Relaxed point defects in SiC (P63mc)

Each is one defect in a periodic cell, named by the atoms that it adds and removes. Nearby atoms may have rearranged, and its site needn't be the most stable one. Unless it was free, the lattice is the bulk crystal's, which may come from another functional.

Pd in place of one Si atom (C48PdSi47, charge -2, atomic moments summing to 1.3 μB), loosely relaxed in r2SCAN:
96
Lattice="0 0 10.0762 9.233 5.3307 0 0 10.6613 0" pbc="T T T"
Si 1.538 2.665 0.019
Si 4.62 2.671 0.008
Si 3.085 5.33 0.008
Si 6.162 5.334 0.002
Si 1.531 7.988 0.001
Si 4.612 8.005 0.001
Si 9.231 10.648 0.005
Si 3.066 10.666 0.005
Si 6.144 10.657 0.001
Si 7.7 13.318 0.002
C 1.705 2.761 1.841
C 7.508 8.079 1.788
C 9.212 15.79 1.79
C 6.153 5.328 1.887
C 3.091 5.351 1.891
C 1.54 7.969 1.888
C 4.582 8.004 1.887
C 9.231 10.649 1.89
C 3.067 10.666 1.89
C 6.132 10.675 1.887
C 4.64 13.327 1.891
C 7.684 13.292 1.888
Si 3.08 1.791 2.524
Si 1.553 4.437 2.524
Si 4.617 4.442 2.513
Si 3.073 7.109 2.513
Si 6.146 7.117 2.502
Pd 9.215 7.098 2.525
Si 1.516 9.767 2.507
Si 4.601 9.775 2.511
Si 7.678 9.755 2.506
Si 6.153 12.432 2.513
Si 9.228 12.424 2.511
Si 7.699 15.089 2.503
C 3.085 1.784 4.422
C 1.548 4.445 4.422
C 4.621 4.445 4.412
C 0.002 7.102 4.411
C 3.081 7.11 4.41
C 6.162 7.114 4.408
C 1.536 9.772 4.41
C 4.613 9.777 4.41
C 7.691 9.771 4.409
C 6.159 12.441 4.41
C 7.703 15.107 4.408
C 0.03 1.794 4.655
Si 4.62 2.667 5.035
Si 0.002 5.32 5.031
Si 3.081 5.333 5.035
Si 6.168 5.338 5.025
Si 1.541 7.998 5.027
Si 4.623 7.998 5.026
Si 3.071 10.668 5.031
Si 6.158 10.663 5.027
Si 7.699 13.332 5.027
Si 0.011 0.024 5.057
Si 1.54 2.666 5.076
Si 7.721 7.993 5.056
C 4.628 2.671 6.924
C 0 5.327 6.923
C 3.087 5.336 6.923
C 6.158 5.333 6.917
C 1.543 7.986 6.915
C 4.61 7.999 6.915
C 3.077 10.663 6.923
C 6.15 10.668 6.915
C 7.695 13.32 6.916
C 1.571 2.683 6.969
C 7.673 8.01 6.953
C 0.002 10.638 6.954
Si 1.539 0.894 7.569
Si 0.004 3.549 7.568
Si 3.097 3.563 7.574
Si 1.542 6.213 7.555
Si 4.622 6.225 7.555
Si 7.698 6.221 7.559
Si 0.004 8.866 7.557
Si 3.073 8.886 7.554
Si 6.14 8.896 7.556
Si 7.694 11.545 7.553
Si 4.615 11.556 7.555
Si 6.165 14.218 7.555
C 3.1 3.566 9.447
C 1.542 6.209 9.45
C 4.622 6.226 9.45
C 7.688 6.215 9.438
C 0.002 8.853 9.423
C 3.068 8.885 9.448
C 6.128 8.9 9.422
C 7.69 11.54 9.448
C 4.61 11.557 9.45
C 6.165 14.215 9.45
C 1.536 0.886 9.455
C 9.23 8.883 9.454
Si 7.677 7.993 10.071
Si 9.223 15.978 10.073

Pd in place of one Si atom (C48PdSi47, atomic moments summing to 1.3 μB), loosely relaxed in r2SCAN:
96
Lattice="0 0 10.0762 9.233 5.3307 0 0 10.6613 0" pbc="T T T"
Si 3.072 10.666 0.002
Si 7.692 13.319 0.001
C 1.687 2.774 1.829
C 7.554 8.052 1.799
C 9.191 15.838 1.836
C 0.002 5.331 1.888
C 6.148 5.325 1.887
C 3.089 5.355 1.885
C 1.533 7.99 1.886
C 4.596 8.006 1.884
C 3.068 10.669 1.891
C 6.142 10.661 1.882
C 4.633 13.328 1.884
C 7.685 13.302 1.887
Si 4.612 4.443 2.518
Si 1.556 4.473 2.525
Si 3.077 7.115 2.521
Si 6.127 7.096 2.518
Pd 9.228 7.111 2.506
Si 1.544 9.762 2.533
Si 4.607 9.773 2.518
Si 7.693 9.788 2.518
Si 3.099 12.447 2.527
Si 6.156 12.43 2.521
Si 9.225 12.435 2.52
Si 7.663 15.075 2.531
C 1.545 4.443 4.417
C 4.618 4.44 4.412
C 0.001 7.103 4.414
C 3.078 7.107 4.412
C 6.155 7.106 4.41
C 1.538 9.768 4.42
C 4.613 9.773 4.412
C 7.696 9.764 4.41
C 3.086 12.439 4.417
C 6.159 12.433 4.411
C 7.692 15.094 4.419
C 0.019 1.761 4.602
Si 0.004 5.325 5.037
Si 3.082 5.332 5.037
Si 6.157 5.328 5.038
Si 1.541 7.991 5.038
Si 4.615 7.997 5.035
Si 3.077 10.663 5.042
Si 6.155 10.658 5.033
Si 4.624 13.325 5.037
Si 7.696 13.32 5.04
Si 1.56 2.67 5.062
Si 7.689 7.992 5.055
Si 0.001 10.641 5.067
C 1.556 2.673 6.949
C 0.001 5.328 6.923
C 3.083 5.335 6.922
C 6.155 5.33 6.923
C 1.54 7.99 6.924
C 4.612 7.997 6.92
C 7.687 8 6.943
C 3.077 10.663 6.928
C 6.155 10.662 6.918
C 4.626 13.327 6.922
C 7.696 13.319 6.925
C 0.001 10.644 6.952
Si 6.144 8.891 7.55
Si 1.541 0.89 7.563
Si 0.006 3.555 7.557
Si 3.095 3.562 7.556
Si 1.543 6.216 7.555
Si 4.619 6.223 7.554
Si 7.693 6.214 7.554
Si 0.002 8.87 7.559
Si 3.075 8.886 7.556
Si 7.695 11.544 7.555
Si 4.618 11.552 7.554
Si 6.162 14.214 7.555
C 0.001 3.557 9.447
C 3.101 3.568 9.437
C 4.62 6.226 9.449
C 7.688 6.218 9.443
C 6.136 8.895 9.432
C 7.693 11.544 9.45
C 6.162 14.217 9.45
C 9.232 14.197 9.445
C 1.536 0.894 9.458
C 1.54 6.217 9.45
C 3.071 8.889 9.451
C 4.613 11.554 9.45
Si 9.223 5.325 10.05
Si 7.682 8.001 10.033
Si 1.551 2.682 10.057
Si 4.621 2.669 10.074
Si 0 5.329 10.075
Si 3.083 5.337 10.074
Si 6.153 5.331 10.074
Si 1.537 7.993 10.074
Si 4.609 8.001 10.072
Si 6.149 10.663 10.069

Pd in place of one Si atom (C48PdSi47, charge +2), loosely relaxed in r2SCAN:
96
Lattice="0 0 10.0762 9.233 5.3307 0 0 10.6613 0" pbc="T T T"
Si 6.148 5.335 0
C 7.573 8.08 1.842
C 0.004 10.533 1.842
C 1.635 2.728 1.85
C 4.617 2.676 1.887
C 0.001 5.345 1.89
C 3.082 5.338 1.886
C 6.15 5.337 1.894
C 1.538 7.996 1.885
C 4.602 8.01 1.887
C 3.085 10.666 1.89
C 6.146 10.674 1.884
C 7.693 13.32 1.887
Si 4.611 4.447 2.534
Si 7.653 4.422 2.544
Si 1.537 4.5 2.547
Si 3.078 7.116 2.534
Si 6.109 7.095 2.543
Pd 9.218 7.11 2.502
Si 1.587 9.754 2.544
Si 4.621 9.776 2.53
Si 7.694 9.837 2.544
Si 3.12 12.418 2.547
Si 6.156 12.446 2.534
Si 9.231 12.452 2.53
C 3.086 1.783 4.424
C 7.689 4.444 4.422
C 1.541 4.458 4.424
C 4.616 4.45 4.421
C 0.001 7.117 4.419
C 3.077 7.116 4.419
C 6.147 7.115 4.422
C 1.546 9.775 4.421
C 4.617 9.781 4.419
C 7.692 9.79 4.422
C 6.155 12.447 4.419
C 0.001 1.786 4.538
Si 3.086 5.345 5.05
Si 1.541 7.996 5.049
Si 4.608 8.008 5.049
Si 6.149 10.676 5.048
Si 7.694 13.326 5.049
Si 1.583 2.699 5.055
Si 4.626 2.677 5.05
Si 0.001 5.348 5.054
Si 6.15 5.336 5.053
Si 7.652 8.031 5.054
Si 0.002 10.619 5.054
Si 3.086 10.666 5.053
C 0.002 0.009 6.935
C 1.539 2.674 6.937
C 4.62 2.674 6.932
C 0.001 5.342 6.932
C 3.079 5.341 6.932
C 6.154 5.338 6.932
C 1.541 8.003 6.931
C 4.614 8.004 6.932
C 7.695 8.005 6.936
C 3.081 10.669 6.931
C 6.155 10.672 6.93
C 7.693 13.333 6.932
Si 0.001 8.88 7.55
Si 0.002 3.572 7.551
Si 3.089 3.569 7.553
Si 6.157 3.561 7.562
Si 1.542 6.228 7.561
Si 4.617 6.229 7.562
Si 7.688 6.222 7.551
Si 3.079 8.893 7.561
Si 6.145 8.9 7.55
Si 1.549 11.554 7.55
Si 4.619 11.559 7.561
Si 7.694 11.558 7.561
C 1.544 0.893 9.448
C 0.001 3.566 9.449
C 0 8.879 9.449
C 6.144 8.898 9.45
C 3.087 3.567 9.454
C 6.157 3.563 9.457
C 1.539 6.227 9.455
C 4.617 6.229 9.457
C 7.692 6.225 9.45
C 3.077 8.895 9.455
C 4.616 11.559 9.455
C 7.696 11.556 9.455
Si 0.002 0.003 10.019
Si 1.538 2.671 10.021
Si 7.69 8.007 10.02
Si 4.62 2.67 10.074
Si 0.001 5.346 10.075
Si 3.076 5.345 10.074
Si 1.545 8.001 10.072
Si 4.609 8.002 10.074
Si 3.086 10.666 10.074
Si 6.155 10.677 10.071
Si 7.688 13.33 10.074

Pd in place of one Si atom (C48PdSi47, charge -4), relaxed in r2SCAN:
96
Lattice="0 0 10.0762 9.233 5.3307 0 0 10.6613 0" pbc="T T T"
Si 0.001 0.004 0.033
Si 1.538 2.665 0.032
Si 4.617 2.676 0.009
Si 0 5.315 0.003
Si 3.088 5.326 0.009
Si 6.168 5.338 0.004
Si 1.53 7.991 0.008
Si 4.617 8.008 0.008
Si 7.698 7.994 0.031
Si 3.064 10.67 0.004
Si 6.146 10.656 0.008
Si 7.704 13.321 0.008
C 1.76 2.792 1.795
C 7.478 8.118 1.793
C 9.231 15.745 1.796
C 6.154 5.33 1.88
C 3.094 5.359 1.889
C 1.551 7.962 1.89
C 4.582 8.002 1.888
C 3.077 10.66 1.882
C 6.132 10.688 1.89
C 9.231 10.661 1.88
C 4.651 13.326 1.889
C 7.682 13.295 1.888
Pd 0.002 1.784 2.485
Si 3.053 1.794 2.497
Si 1.539 4.41 2.498
Si 4.616 4.442 2.496
Si 7.722 4.457 2.497
Si 3.075 7.108 2.5
Si 6.182 7.124 2.497
Si 7.69 9.739 2.496
Si 1.507 9.784 2.497
Si 4.608 9.776 2.498
Si 6.155 12.436 2.5
Si 9.231 12.43 2.497
C 3.08 1.781 4.406
C 1.543 4.442 4.406
C 4.617 4.442 4.404
C 0 7.102 4.404
C 3.078 7.109 4.403
C 6.152 7.111 4.405
C 1.535 9.766 4.406
C 4.612 9.775 4.404
C 7.688 9.772 4.406
C 6.156 12.437 4.403
C 7.696 15.097 4.406
C 9.231 7.105 4.648
Si 0 0.03 5.037
Si 1.51 2.648 5.036
Si 0 5.315 5.015
Si 3.073 5.329 5.019
Si 6.168 5.338 5.015
Si 1.539 7.999 5.019
Si 4.62 7.995 5.018
Si 7.721 7.979 5.036
Si 3.064 10.668 5.016
Si 6.159 10.659 5.019
Si 4.613 13.323 5.02
Si 7.695 13.329 5.019
C 1.567 2.681 6.947
C 0 5.327 6.911
C 3.085 5.336 6.91
C 6.156 5.331 6.912
C 1.54 7.985 6.91
C 4.607 8 6.91
C 7.666 8.012 6.946
C 0 10.628 6.947
C 3.074 10.663 6.912
C 6.146 10.668 6.91
C 4.625 13.329 6.91
C 7.692 13.316 6.911
Si 1.541 6.212 7.55
Si 4.611 11.554 7.55
Si 1.532 0.892 7.561
Si 0.001 3.546 7.561
Si 3.095 3.563 7.562
Si 4.622 6.224 7.551
Si 7.701 6.223 7.56
Si 0.001 8.867 7.561
Si 3.071 8.886 7.55
Si 6.141 8.894 7.56
Si 7.692 11.542 7.55
Si 6.162 14.217 7.551
C 0.002 3.558 9.438
C 3.109 3.572 9.421
C 1.545 6.211 9.443
C 4.624 6.23 9.444
C 7.693 6.218 9.438
C 0.002 8.854 9.421
C 3.068 8.887 9.443
C 6.13 8.902 9.42
C 1.543 11.55 9.439
C 7.691 11.541 9.443
C 4.612 11.56 9.443
C 6.168 14.217 9.443

Pd in place of one Si atom (C48PdSi47, charge -3, atomic moments summing to 0.7 μB), relaxed in r2SCAN:
96
Lattice="0 0 10.0762 9.233 5.3307 0 0 10.6613 0" pbc="T T T"
Si 1.546 2.67 0.032
Si 4.622 2.677 0.004
Si 0.003 5.317 0.004
Si 3.091 5.329 0.005
Si 6.168 5.338 0.003
Si 9.23 5.335 0.014
Si 1.534 7.993 0.002
Si 4.62 8.007 0.006
Si 7.696 7.992 0.012
Si 3.067 10.671 0.004
Si 6.15 10.658 0.002
Si 7.706 13.324 0.006
C 1.763 2.797 1.806
C 7.505 8.078 1.797
C 9.207 15.784 1.8
C 0.003 5.325 1.887
C 6.151 5.327 1.883
C 3.096 5.367 1.888
C 1.543 7.973 1.886
C 4.587 8.005 1.888
C 3.073 10.667 1.886
C 6.138 10.675 1.887
C 4.657 13.324 1.887
C 7.685 13.296 1.888
Pd 0.013 1.784 2.48
Si 3.075 1.805 2.504
Si 1.561 4.427 2.505
Si 4.616 4.443 2.501
Si 3.077 7.116 2.506
Si 6.166 7.115 2.503
Si 7.686 9.747 2.501
Si 1.511 9.777 2.501
Si 4.606 9.775 2.505
Si 6.161 12.432 2.506
Si 9.229 12.429 2.505
Si 7.705 15.106 2.504
C 3.083 1.782 4.41
C 1.546 4.444 4.411
C 4.618 4.443 4.405
C 0.001 7.103 4.407
C 3.078 7.111 4.406
C 6.153 7.111 4.407
C 1.533 9.773 4.406
C 4.613 9.775 4.407
C 7.693 9.767 4.406
C 6.158 12.436 4.406
C 7.695 15.099 4.408
C 0.003 1.777 4.65
Si 1.52 2.653 5.047
Si 0.004 5.318 5.022
Si 3.077 5.331 5.027
Si 6.166 5.337 5.021
Si 9.229 5.36 5.047
Si 1.54 8.001 5.023
Si 4.621 7.995 5.024
Si 7.719 7.977 5.047
Si 3.068 10.67 5.022
Si 6.16 10.658 5.023
Si 4.616 13.325 5.026
Si 7.696 13.329 5.024
C 0.002 5.329 6.916
C 3.088 5.339 6.915
C 6.159 5.332 6.914
C 1.543 7.989 6.913
C 4.612 8.002 6.914
C 0.004 10.633 6.95
C 3.077 10.664 6.916
C 6.152 10.668 6.912
C 4.629 13.33 6.915
C 7.697 13.319 6.914
C 1.569 2.682 6.952
C 7.672 8.012 6.95
Si 1.538 0.895 7.564
Si 0.006 3.549 7.564
Si 3.098 3.565 7.562
Si 1.544 6.215 7.55
Si 4.625 6.226 7.553
Si 7.702 6.222 7.558
Si 0.005 8.871 7.56
Si 3.075 8.888 7.552
Si 6.146 8.895 7.56
Si 7.696 11.545 7.552
Si 4.616 11.555 7.55
Si 6.166 14.218 7.553
C 1.544 0.892 9.446
C 0.005 3.557 9.445
C 3.111 3.572 9.424
C 1.546 6.213 9.446
C 4.627 6.231 9.446
C 7.693 6.218 9.436
C 0.006 8.858 9.425
C 3.073 8.888 9.446
C 6.136 8.902 9.425
C 7.695 11.544 9.446
C 4.615 11.559 9.446
C 6.171 14.218 9.446

Pd in place of one Si atom (C48PdSi47, charge -1, atomic moments summing to 1.9 μB), relaxed in r2SCAN:
96
Lattice="0 0 10.0762 9.233 5.3307 0 0 10.6613 0" pbc="T T T"
Si 4.623 2.671 0.002
Si -0.001 5.323 0.004
Si 3.086 5.332 0.002
Si 6.161 5.334 0.004
Si 1.536 7.986 0.002
Si 4.61 8.002 0.002
Si 3.071 10.664 0.004
Si 6.146 10.663 0.002
Si 7.697 13.318 0.002
C 1.705 2.761 1.823
C 7.522 8.094 1.819
C 9.232 15.795 1.82
C 0 5.325 1.89
C 3.096 5.349 1.887
C 6.159 5.333 1.89
C 1.544 7.969 1.887
C 4.588 8.004 1.887
C 3.073 10.663 1.89
C 6.134 10.679 1.887
C 4.641 13.333 1.887
C 7.687 13.297 1.887
Si 4.621 4.444 2.515
Si 1.554 4.452 2.516
Si 3.076 7.108 2.516
Si 6.137 7.116 2.515
Pd 9.229 7.107 2.51
Si 1.539 9.753 2.516
Si 4.607 9.776 2.513
Si 7.677 9.783 2.515
Si 3.094 12.446 2.516
Si 6.155 12.436 2.516
Si 9.231 12.429 2.514
Si 7.693 15.083 2.515
C 3.079 1.779 4.414
C 1.542 4.442 4.414
C 4.619 4.444 4.412
C -0.001 7.103 4.411
C 3.077 7.107 4.411
C 6.152 7.111 4.413
C 1.537 9.768 4.414
C 4.612 9.774 4.411
C 7.689 9.774 4.413
C 6.154 12.438 4.411
C 7.695 15.099 4.413
C -0.001 1.776 4.612
Si 4.618 2.666 5.033
Si 0 5.324 5.034
Si 3.079 5.331 5.033
Si 6.161 5.334 5.033
Si 1.539 7.993 5.033
Si 4.614 7.997 5.032
Si 3.072 10.664 5.034
Si 6.153 10.662 5.032
Si 7.694 13.324 5.032
Si 1.542 2.667 5.058
Si 7.691 7.998 5.057
Si 0.001 10.657 5.057
C -0.001 5.327 6.924
C 3.083 5.334 6.92
C 6.159 5.332 6.923
C 1.54 7.987 6.92
C 4.61 7.998 6.919
C 7.678 8.005 6.95
C 3.076 10.661 6.924
C 6.149 10.666 6.919
C 4.623 13.329 6.92
C 7.694 13.32 6.92
C 1.554 2.673 6.951
C 0.001 10.643 6.95
Si 1.539 0.888 7.564
Si 0.001 3.553 7.564
Si 3.092 3.561 7.558
Si 1.541 6.213 7.555
Si 4.621 6.223 7.555
Si 7.697 6.22 7.564
Si 0.002 8.868 7.557
Si 3.073 8.884 7.555
Si 6.142 8.893 7.557
Si 7.693 11.545 7.555
Si 4.614 11.554 7.555
Si 6.162 14.216 7.555
C 3.102 3.567 9.435
C 1.542 6.21 9.45
C 4.623 6.226 9.449
C 0.002 8.858 9.434
C 3.07 8.886 9.449
C 6.133 8.898 9.433
C 7.693 11.542 9.449
C 4.611 11.556 9.449
C 6.165 14.217 9.45
C 1.539 0.89 9.454
C 0.001 3.552 9.454
C 7.697 6.22 9.453
Si 1.554 2.674 10.069
Si 7.678 8.005 10.067
Si 0 10.643 10.068

Pd in place of one Si atom (C48PdSi47, charge +1, atomic moments summing to 0.6 μB), loosely relaxed in r2SCAN:
96
Lattice="0 0 10.0762 9.233 5.3307 0 0 10.6613 0" pbc="T T T"
C 1.686 2.761 1.789
C 7.58 8.056 1.842
C 0.002 5.334 1.882
C 3.092 5.345 1.876
C 6.156 5.326 1.887
C 1.538 7.988 1.88
C 4.604 8.001 1.881
C 3.078 10.659 1.882
C 6.148 10.66 1.879
C 4.633 13.328 1.874
C 7.691 13.308 1.883
C 9.219 15.853 1.855
Pd 0.027 1.788 2.506
Si 4.616 4.44 2.516
Si 1.552 4.479 2.511
Si 3.08 7.109 2.52
Si 6.121 7.089 2.534
Si 1.57 9.75 2.537
Si 4.616 9.768 2.518
Si 7.697 9.809 2.531
Si 3.113 12.429 2.511
Si 6.159 12.432 2.521
Si 9.23 12.438 2.518
Si 7.663 15.074 2.538
C 1.536 4.436 4.401
C 4.613 4.435 4.407
C 3.071 7.101 4.408
C 6.139 7.099 4.417
C 1.535 9.762 4.418
C 4.61 9.766 4.41
C 7.689 9.766 4.415
C 3.074 12.431 4.4
C 6.15 12.426 4.408
C 9.229 12.43 4.41
C 7.681 15.083 4.42
C 9.196 7.072 4.558
Si 1.554 2.668 5.035
Si -0.001 5.325 5.037
Si 3.078 5.326 5.031
Si 6.147 5.32 5.043
Si 1.536 7.984 5.039
Si 4.603 7.992 5.039
Si 3.076 10.655 5.038
Si 6.147 10.655 5.037
Si 4.617 13.32 5.03
Si 7.688 13.308 5.04
Si 7.652 7.998 5.058
Si 9.219 15.941 5.06
C 1.536 2.66 6.923
C 0 5.327 6.919
C 3.078 5.33 6.913
C 6.152 5.325 6.925
C 1.536 7.988 6.923
C 4.61 7.993 6.923
C 7.685 7.995 6.941
C 3.076 10.657 6.921
C 6.152 10.658 6.922
C 4.62 13.32 6.912
C 7.692 13.315 6.924
C 9.23 15.976 6.942
Si 3.091 3.557 7.534
Si 9.232 8.887 7.546
Si 1.541 11.541 7.547
Si 4.615 11.547 7.55
Si 1.54 6.213 7.551
Si 4.616 6.217 7.551
Si 7.688 6.21 7.553
Si 3.074 8.88 7.552
Si 6.143 8.886 7.552
Si 7.693 11.542 7.554
Si 6.157 14.208 7.551
Si 9.231 14.197 7.554
C 0.006 3.556 9.439
C 3.102 3.565 9.418
C 1.542 6.215 9.446
C 4.623 6.222 9.446
C 7.695 6.218 9.45
C 0.001 8.869 9.45
C 3.076 8.885 9.446
C 6.146 8.889 9.447
C 4.616 11.549 9.445
C 7.697 11.544 9.448
C 1.544 11.551 9.443
C 6.163 14.214 9.446
Si 1.561 2.678 10.016
Si 7.697 8 10.031
Si 0.003 10.659 10.036
Si 0.003 5.332 10.068
Si 3.084 5.334 10.062
Si 6.154 5.326 10.072
Si 1.544 7.99 10.069
Si 4.611 7.994 10.071
Si 3.08 10.659 10.068
Si 6.155 10.665 10.067
Si 4.623 13.326 10.061
Si 7.691 13.319 10.073
